Relaxed crystal structures

TlCu7Al6O14 (R-3), relaxed in r2SCAN:
{"group": "R-3", "cell": {"a": 7.765, "c": 17.016}, "sites": [["Tl", "3b", 0, 0, 0.5], ["Al", "18f", 0.2932, 0.8559, 0.4996], ["Cu", "3a", 0, 0, 0], ["Cu", "18f", 0.2834, 0.8703, 0.9985], ["O", "6c", 0, 0, 0.1112], ["O", "18f", 0.2779, 0.8854, 0.1066], ["O", "18f", 0.2903, 0.8598, 0.8899]]}

Cu3Au4Al7O14 (R-3m), relaxed in r2SCAN:
{"group": "R-3m", "cell": {"a": 2.879, "c": 124.227}, "sites": [["Cu", "3a", 0, 0, 0], ["Cu", "6c", 0, 0, 0.712], ["Au", "6c", 0, 0, 0.426], ["Au", "6c", 0, 0, 0.142], ["Al", "6c", 0, 0, 0.356], ["Al", "6c", 0, 0, 0.068], ["Al", "6c", 0, 0, 0.784], ["Al", "3b", 0, 0, 0.5], ["O", "6c", 0, 0, 0.015], ["O", "6c", 0, 0, 0.697], ["O", "6c", 0, 0, 0.7269], ["O", "6c", 0, 0, 0.4089], ["O", "6c", 0, 0, 0.443], ["O", "6c", 0, 0, 0.1249], ["O", "6c", 0, 0, 0.159]]}
